Relaxed structures from a DFT study of randomly placed C vacancies in WC (P-6m2); 2.9 per 100 lattice sites, or 6% of the C sites

They can include metastable forms, forms that only their symmetry keeps from distorting, and reference structures, such as a clean host or a free molecule. Many lattices were held, and may come from another functional. Learned potentials proposed many of the starting structures, and made any amorphous part.

A periodic cell (96 C and 102 W atoms), relaxed in PBEsol with the lattice free:
198
Lattice="8.6679 -0.0003 -8.4946 5.7797 10.0142 5.6646 7.2234 -7.5085 8.4944" pbc="T T T"
W 8.664 0.008 -8.471
W 5.781 0.004 -5.659
W 8.666 0.001 -5.666
W 10.109 2.512 -5.64
W 11.56 5.011 -5.629
C 11.559 -3.343 -4.255
C 7.22 -0.839 -4.243
C 10.122 -0.829 -4.247
C 8.666 1.662 -4.246
C 11.539 1.667 -4.243
C 10.123 4.183 -4.244
W 10.13 -2.489 -2.86
W 12.998 -2.518 -2.856
W 2.891 0.002 -2.831
W 5.782 0.003 -2.826
W 8.669 -0.006 -2.827
W 11.556 0.002 -2.846
W 7.224 2.509 -2.84
W 10.103 2.508 -2.82
W 12.994 2.492 -2.82
W 11.557 5.004 -2.821
W 13.002 7.513 -2.808
C 11.544 -3.322 -1.429
C 14.425 -3.307 -1.418
C 7.241 -0.854 -1.417
C 4.337 -0.828 -1.414
C 10.121 -0.845 -1.42
C 11.559 1.64 -1.41
C 14.429 1.638 -1.41
C 5.79 1.689 -1.415
C 8.651 1.684 -1.412
C 10.086 4.169 -1.41
C 12.996 4.166 -1.411
C 11.564 6.671 -1.412
C 14.443 6.672 -1.418
C 13.002 9.184 -1.419
W 11.562 -4.994 -0.038
W 14.446 -5.003 -0.004
W 7.238 -2.505 0.021
W 10.11 -2.494 -0.015
W 12.985 -2.522 -0.005
W 15.877 -2.5 -0.029
W 2.886 0.008 -0.004
W 5.781 0.003 -0.003
W 8.67 -0.008 0.001
W 11.55 -0.005 0.026
W 14.434 -0.012 0.028
W 4.331 2.515 0
W 7.222 2.5 0.029
W 10.104 2.505 0.006
W 12.996 2.488 0.005
W 15.886 2.495 0
W 5.777 5.006 0.031
W 8.671 5.007 0.03
W 11.56 5.004 0.001
W 14.448 5.006 -0.003
W 10.116 7.511 0.01
W 13.009 7.515 0.003
W 15.89 7.513 -0.004
C 12.981 -5.814 1.41
C 15.913 -5.814 1.411
C 5.783 -3.33 1.411
C 8.698 -3.331 1.415
C 14.446 -3.339 1.416
C 10.124 -0.854 1.417
C 12.987 -0.865 1.417
C 15.904 -0.857 1.415
C 1.444 -0.821 1.413
C 4.329 -0.83 1.41
C 7.219 -0.836 1.414
C 2.87 1.7 1.416
C 5.777 1.67 1.416
C 8.661 1.658 1.419
C 11.547 1.665 1.422
C 14.449 1.654 1.415
C 17.337 1.669 1.418
C 4.301 4.185 1.415
C 7.221 4.174 1.413
C 10.116 4.181 1.415
C 13.012 4.162 1.421
C 15.886 4.168 1.413
C 8.672 6.678 1.418
C 11.563 6.684 1.422
C 14.456 6.676 1.423
C 10.118 9.183 1.418
W 8.682 -4.998 2.832
W 11.566 -4.988 2.842
W 14.45 -4.997 2.832
W 4.333 -2.5 2.821
W 7.226 -2.502 2.825
W 2.89 0.006 2.824
W 5.769 0.001 2.826
W 8.666 -0.001 2.836
W 11.561 -0.005 2.84
W 14.447 -0.009 2.83
W 17.346 -0.003 2.832
W 4.322 2.509 2.835
W 7.22 2.508 2.839
W 10.111 2.506 2.841
W 13.005 2.5 2.841
W 15.894 2.501 2.835
W 18.78 2.502 2.809
W 5.778 5.007 2.839
W 8.666 5.01 2.841
W 11.57 5.01 2.835
W 14.448 5.006 2.814
W 17.331 5.01 2.824
W 7.216 7.517 2.839
W 10.118 7.515 2.837
W 13.014 7.506 2.816
W 10.109 -2.493 2.85
W 13.013 -2.507 2.851
W 15.899 -2.506 2.855
C 10.127 -5.835 4.245
C 13.006 -5.838 4.249
C 5.774 -3.346 4.243
C 8.665 -3.326 4.245
C 11.555 -3.319 4.241
C 7.218 -0.827 4.249
C 15.899 -0.838 4.249
C 18.808 -0.811 4.248
C 8.666 1.671 4.248
C 14.457 1.67 4.247
C 18.789 4.147 4.244
C 10.12 4.178 4.248
C 15.886 4.188 4.243
C 5.762 6.698 4.249
C 8.669 6.685 4.248
C 11.593 6.681 4.249
C 7.196 9.19 4.247
C 14.451 -3.323 4.253
C 4.328 -0.839 4.253
C 10.11 -0.831 4.251
C 13.006 -0.835 4.251
C 5.775 1.668 4.252
C 11.564 1.672 4.253
C 17.363 1.673 4.25
C 4.334 4.178 4.25
C 7.22 4.176 4.252
C 13.026 4.194 4.251
W 5.778 -5.015 5.649
W 13.001 -2.502 5.644
W 15.899 -2.502 5.646
W 5.767 -0.002 5.642
W 8.668 -5 5.661
W 11.565 -4.993 5.661
W 7.213 -2.5 5.656
W 10.111 -2.503 5.665
W 8.662 -0.002 5.661
W 11.56 0.001 5.669
W 14.453 -0.005 5.664
W 17.348 0.004 5.673
W 7.218 2.5 5.669
W 10.114 2.505 5.664
W 13.01 2.505 5.663
W 15.9 2.508 5.663
W 18.782 2.511 5.689
W 5.776 5.007 5.665
W 8.67 5.01 5.663
W 11.572 5.013 5.663
W 14.46 5.012 5.687
W 7.214 7.519 5.661
W 10.117 7.514 5.658
C 7.211 -5.865 7.077
C 10.109 -5.839 7.078
C 8.663 -3.334 7.078
C 11.587 -3.323 7.084
C 13.015 -0.86 7.079
C 15.889 -0.857 7.081
C 7.181 -0.836 7.08
C 10.114 -0.837 7.082
C 8.665 1.662 7.08
C 11.56 1.664 7.078
C 14.456 1.668 7.081
C 17.341 1.675 7.08
C 7.222 4.165 7.077
C 10.118 4.174 7.079
C 13.015 4.17 7.079
C 15.917 4.194 7.077
C 8.664 6.681 7.078
W 8.66 -4.997 8.462
W 10.104 -2.505 8.471
W 8.664 -0.012 8.489
W 11.557 0 8.492
W 14.449 -0.006 8.491
W 10.115 2.499 8.489
W 13.005 2.499 8.489
W 15.899 2.508 8.493
W 8.668 5.006 8.487
W 11.563 5.004 8.49
C 10.108 -0.867 9.913
C 12.99 -0.841 9.911
C 11.558 1.665 9.917
C 14.452 1.671 9.912
C 10.106 4.167 9.909
C 13.016 4.171 9.911
W 11.557 0 11.3
W 13.004 2.507 11.3

A periodic cell (96 C and 102 W atoms), relaxed in PBEsol with the lattice free:
198
Lattice="-5.7804 10.0062 -2.8321 -5.7812 -0.0006 11.328 10.1133 7.5026 5.6616" pbc="T T T"
W -1.455 2.499 0.023
W -2.893 4.992 0.004
W -4.335 7.496 0.028
W -1.453 7.505 0.006
W -5.778 10.002 0.022
W -2.895 10.005 0.022
W -1.451 12.501 -0.008
C 0.007 1.647 1.412
C -1.444 4.162 1.412
C 1.446 4.165 1.415
C -2.898 6.657 1.416
C -0.005 6.673 1.419
C -7.224 9.173 1.414
C -4.33 9.158 1.413
C -1.45 9.174 1.414
C 1.44 9.176 1.415
C -2.884 11.673 1.424
C 0.003 11.682 1.416
C 1.449 14.18 1.414
W -1.453 2.496 2.835
W 1.446 2.489 2.827
W -2.894 4.999 2.831
W -0.002 5.001 2.832
W 2.89 5.001 2.831
W -4.336 7.503 2.833
W -1.448 7.508 2.838
W 1.444 7.506 2.832
W 4.345 7.507 2.835
W -5.772 10.005 2.831
W -2.892 10.005 2.814
W -0.006 10.014 2.826
W 2.89 10.012 2.828
W -1.442 12.512 2.804
W 1.447 12.51 2.827
W 4.337 12.506 2.826
W 2.899 15.015 2.824
C -0.009 1.668 4.245
C -4.339 4.171 4.247
C -1.449 4.17 4.246
C 1.436 4.16 4.249
C 4.346 4.171 4.245
C -2.887 6.68 4.248
C -0.005 6.674 4.246
C 2.893 6.67 4.247
C 5.799 6.695 4.25
C -7.227 9.169 4.25
C -4.307 9.195 4.249
C -1.458 9.199 4.247
C 1.451 9.176 4.249
C 4.356 9.175 4.249
C -5.757 11.672 4.246
C -0.03 11.689 4.246
C 2.891 11.68 4.247
C 5.795 11.656 4.248
C -1.461 14.152 4.245
C 1.441 14.176 4.246
C 4.358 14.188 4.247
C 2.912 16.67 4.242
C -2.896 1.668 4.252
C -5.767 6.671 4.254
W 1.443 2.497 5.647
W -5.78 5.002 5.644
W -7.224 7.502 5.642
W -4.33 7.508 5.638
W 2.888 10.012 5.638
W 1.442 12.509 5.629
W 4.334 12.505 5.63
W -2.891 -0.001 5.664
W -4.336 2.504 5.672
W -1.447 2.501 5.668
W -2.897 5.009 5.661
W -0.003 5.003 5.661
W 2.887 4.993 5.658
W 5.78 5.006 5.665
W -1.445 7.508 5.661
W 1.444 7.506 5.659
W 4.341 7.51 5.666
W 7.223 7.507 5.691
W -8.673 10.003 5.66
W -5.773 9.999 5.666
W -2.891 10.006 5.694
W 0 10.015 5.657
W 5.764 10.009 5.692
W -4.341 12.505 5.693
W -1.447 12.506 5.688
W -0.004 15.003 5.661
W 2.897 15.001 5.659
C -2.891 1.672 7.082
C 1.447 4.136 7.081
C -4.348 4.196 7.078
C -1.445 4.169 7.08
C -2.921 6.683 7.081
C -0.002 6.67 7.081
C 2.893 6.674 7.079
C 5.783 6.666 7.078
C -4.341 9.141 7.078
C -10.122 9.176 7.082
C -7.211 9.153 7.082
C -1.452 9.169 7.079
C 1.462 9.192 7.08
C 4.311 9.198 7.08
C 7.215 9.171 7.075
C -5.784 11.674 7.079
C -2.893 11.673 7.077
C 0.029 11.68 7.075
C 5.74 11.672 7.079
C 1.457 14.15 7.078
C 4.327 14.137 7.076
C -1.446 14.17 7.078
W -4.338 2.504 8.494
W -1.444 2.504 8.496
W -5.78 5.008 8.526
W -2.892 5.013 8.496
W -0.002 5.003 8.471
W 2.879 4.994 8.494
W -7.241 7.508 8.527
W -4.34 7.501 8.521
W -1.449 7.505 8.466
W 1.445 7.5 8.463
W 4.33 7.5 8.496
W 7.224 7.503 8.498
W -8.677 10.002 8.467
W -5.784 9.992 8.501
W -2.891 10.003 8.5
W 0.005 9.999 8.497
W 2.885 9.996 8.522
W 5.77 10.005 8.5
W -4.337 12.501 8.498
W -1.447 12.502 8.496
W 1.448 12.502 8.51
W 4.332 12.506 8.514
W -0.004 15.005 8.488
W 2.892 14.997 8.495
C -5.817 1.673 9.91
C -2.887 1.664 9.911
C -7.234 4.143 9.91
C -4.339 4.162 9.911
C -1.436 4.192 9.913
C 1.415 4.186 9.91
C -8.691 6.693 9.913
C -5.786 6.672 9.91
C -2.862 6.681 9.91
C 2.86 6.664 9.911
C 5.774 6.665 9.907
C -1.433 9.148 9.911
C 1.438 9.132 9.909
C -7.266 9.173 9.913
C -4.335 9.169 9.91
C 4.327 9.161 9.91
C -8.683 11.642 9.908
C -5.786 11.666 9.911
C -2.892 11.667 9.913
C 0.003 11.675 9.908
C 2.895 11.658 9.904
C -4.343 14.166 9.909
C -1.45 14.174 9.911
C 1.437 14.176 9.91
C -0.006 16.678 9.906
W -4.34 2.49 11.324
W -1.45 2.497 11.325
W -5.783 5.002 11.331
W -2.886 5.006 11.332
W 2.878 5 11.329
W -4.34 7.503 11.331
W -1.445 7.504 11.344
W 1.444 7.502 11.344
W 4.329 7.499 11.318
W -5.787 10.004 11.325
W -2.891 10.003 11.325
W 0.003 9.996 11.328
W 2.888 10.004 11.325
W -4.335 12.505 11.326
W -1.444 12.506 11.325
W 1.454 12.505 11.323
W -2.893 15.011 11.327
W -0.003 15.013 11.322
W -0.004 4.995 11.352
C -1.443 4.158 12.745
C -2.889 6.68 12.74
C 0.002 6.663 12.734
C 2.884 6.671 12.743
C -1.451 9.176 12.746
C 1.458 9.172 12.745
C 4.336 9.18 12.742
C -2.89 11.675 12.739
C -0.001 11.669 12.743
C 2.92 11.695 12.743
C -1.44 14.176 12.745
C 1.464 14.17 12.743
W 1.44 7.505 14.135
W 0.003 10.003 14.136
W 2.892 10.009 14.13
W -0.002 15.013 14.135
W 0.001 5.007 14.165
W 4.327 7.508 14.152
W 1.452 12.503 14.16
C 2.866 6.702 15.572
W 4.319 7.511 16.958

A periodic cell (96 C and 102 W atoms), relaxed in PBEsol with the lattice free:
198
Lattice="-7.222 7.5086 5.6691 -10.1107 -7.5089 -2.834 1.4428 -7.5053 11.3317" pbc="T T T"
C -10.102 -5.834 -1.418
W -10.107 -7.502 -0.031
W -11.566 -5.017 0.019
W -8.671 -5.011 0.027
W -5.783 -5.012 0.031
W -7.218 -2.518 0
W -4.329 -2.507 -0.007
C -8.692 -8.341 1.413
C -10.13 -5.861 1.419
C -7.231 -5.836 1.417
C -14.458 -3.364 1.417
C -11.552 -3.344 1.417
C -8.672 -3.341 1.418
C -5.763 -3.34 1.415
C -2.881 -3.338 1.417
C -10.105 -0.838 1.416
C -7.215 -0.846 1.415
C -4.315 -0.815 1.413
C -1.458 -0.815 1.416
W -8.681 -10.01 2.833
W -7.229 -7.499 2.84
W -11.555 -5.009 2.811
W -8.674 -5.002 2.841
W -5.781 -5.003 2.841
W -2.883 -4.997 2.833
W -12.994 -2.508 2.815
W -10.115 -2.502 2.805
W -7.221 -2.502 2.841
W -4.323 -2.492 2.831
W -1.445 -2.49 2.804
W -14.445 -0.004 2.807
W -11.563 -0.01 2.834
W -8.657 0 2.833
W -5.769 -0.006 2.808
W -2.884 -0.018 2.849
W -7.204 2.49 2.807
W -4.302 2.493 2.83
W -10.117 -7.508 2.864
C -10.132 -10.848 4.247
C -11.57 -8.328 4.246
C -8.676 -8.332 4.248
C -5.779 -8.336 4.248
C -4.326 -5.829 4.249
C -8.693 -3.323 4.249
C -5.777 -3.326 4.249
C -2.875 -3.304 4.248
C -0.012 -3.334 4.247
C -10.121 -0.858 4.25
C -7.203 -0.81 4.247
C -8.637 1.668 4.249
C -12.98 -5.798 4.258
C -10.129 -5.818 4.251
C -7.226 -5.833 4.255
C -14.406 -3.328 4.253
C -15.869 -0.812 4.251
C -13.009 -0.837 4.254
C -4.33 -0.81 4.256
C -2.894 1.639 4.264
C -11.581 1.668 4.252
C -7.205 4.136 4.252
C -10.106 4.164 4.251
W -14.441 -4.992 5.645
W -8.675 -10.008 5.677
W -5.78 -10.01 5.664
W -13.008 -7.496 5.676
W -10.121 -7.505 5.674
W -7.225 -7.505 5.671
W -4.332 -7.504 5.668
W -11.56 -4.99 5.705
W -8.679 -4.994 5.671
W -5.779 -4.997 5.668
W -2.885 -4.995 5.659
W -15.895 -2.499 5.669
W -13.002 -2.498 5.699
W -10.116 -2.495 5.698
W -7.223 -2.495 5.665
W -4.328 -2.49 5.665
W -1.449 -2.483 5.685
W -14.45 0.008 5.697
W -11.564 -0.004 5.67
W -8.659 0.007 5.66
W -5.779 0.014 5.671
W -2.908 0.015 5.693
W -10.111 2.5 5.665
W -7.213 2.5 5.685
W -4.313 2.517 5.682
W -8.662 5.008 5.662
W -5.772 4.998 5.661
C -8.672 -13.338 7.088
C -10.113 -10.85 7.087
C -7.231 -10.85 7.085
C -11.564 -8.341 7.086
C -8.672 -8.342 7.084
C -5.779 -8.346 7.082
C -13.03 -5.833 7.084
C -10.125 -5.839 7.083
C -7.23 -5.834 7.081
C -4.334 -5.836 7.081
C -1.446 -5.83 7.078
C -14.462 -3.348 7.084
C -11.56 -3.329 7.087
C -8.668 -3.323 7.083
C -5.775 -3.329 7.083
C -2.886 -3.334 7.079
C -13.019 -0.838 7.084
C -10.101 -0.825 7.084
C -7.211 -0.833 7.081
C -4.345 -0.821 7.084
C -11.556 1.674 7.085
C -8.665 1.685 7.081
C -5.768 1.681 7.078
C -7.23 4.173 7.084
W -10.122 -12.519 8.481
W -7.217 -12.521 8.474
W -11.56 -10.017 8.499
W -8.669 -10.019 8.503
W -5.777 -10.024 8.5
W -13.013 -7.503 8.5
W -10.116 -7.511 8.5
W -7.224 -7.51 8.499
W -4.334 -7.51 8.492
W -1.443 -7.507 8.497
W -14.454 -5 8.532
W -11.559 -4.998 8.506
W -8.67 -5.001 8.506
W -5.78 -5.002 8.497
W -2.89 -5.005 8.491
W -0.006 -5.009 8.501
W -13.001 -2.501 8.509
W -10.112 -2.495 8.508
W -7.218 -2.495 8.5
W -4.334 -2.493 8.503
W -1.451 -2.495 8.499
W -11.556 0.005 8.514
W -8.654 0.016 8.504
W -5.779 0.016 8.475
W -7.214 2.512 8.477
C -10.125 -10.879 9.915
C -7.215 -10.879 9.917
C -4.343 -10.879 9.914
C -8.668 -8.354 9.916
C -2.886 -8.351 9.914
C -11.564 -8.346 9.918
C -5.776 -8.349 9.915
C -13.004 -5.833 9.913
C -10.112 -5.842 9.916
C -7.224 -5.84 9.917
C -4.336 -5.837 9.911
C -1.452 -5.843 9.921
C -14.448 -3.332 9.919
C -11.554 -3.334 9.922
C -8.661 -3.331 9.917
C -5.778 -3.332 9.916
C -2.9 -3.335 9.916
C -10.107 -0.824 9.918
C -7.2 -0.804 9.916
C -4.359 -0.805 9.914
C -8.633 1.685 9.918
W -11.554 -10.024 11.326
W -8.671 -10.02 11.324
W -13.004 -7.509 11.332
W -10.115 -7.515 11.322
W -7.22 -7.51 11.327
W -4.327 -7.506 11.322
W -1.443 -7.516 11.309
W -14.447 -5.007 11.335
W -11.557 -5.01 11.33
W -8.665 -5.007 11.335
W -5.77 -5.008 11.328
W -2.889 -5.001 11.305
W -10.108 -2.498 11.338
W -7.221 -2.499 11.331
W -4.336 -2.502 11.327
W -8.657 0.011 11.332
W -5.78 0.005 11.362
W -7.221 2.51 11.358
C -14.444 -8.352 12.749
C -13.002 -5.844 12.749
C -2.876 -3.366 12.747
C -8.664 -3.34 12.749
C -5.779 -3.346 12.749
C -4.341 -0.847 12.75
C -11.571 -8.36 12.754
C -10.111 -5.842 12.752
C -7.216 -5.833 12.751
C -4.298 -5.842 12.752
C -11.55 -3.343 12.75
C -10.104 -0.831 12.752
C -7.218 -0.838 12.751
C -5.782 1.672 12.751
W -11.56 -5.015 14.138
W -8.665 -5.009 14.169
W -10.11 -2.507 14.168
W -7.217 -2.51 14.164
W -4.333 -2.518 14.161
W -5.777 0.001 14.162
C -7.222 -0.843 15.58
W -5.778 0.005 16.997
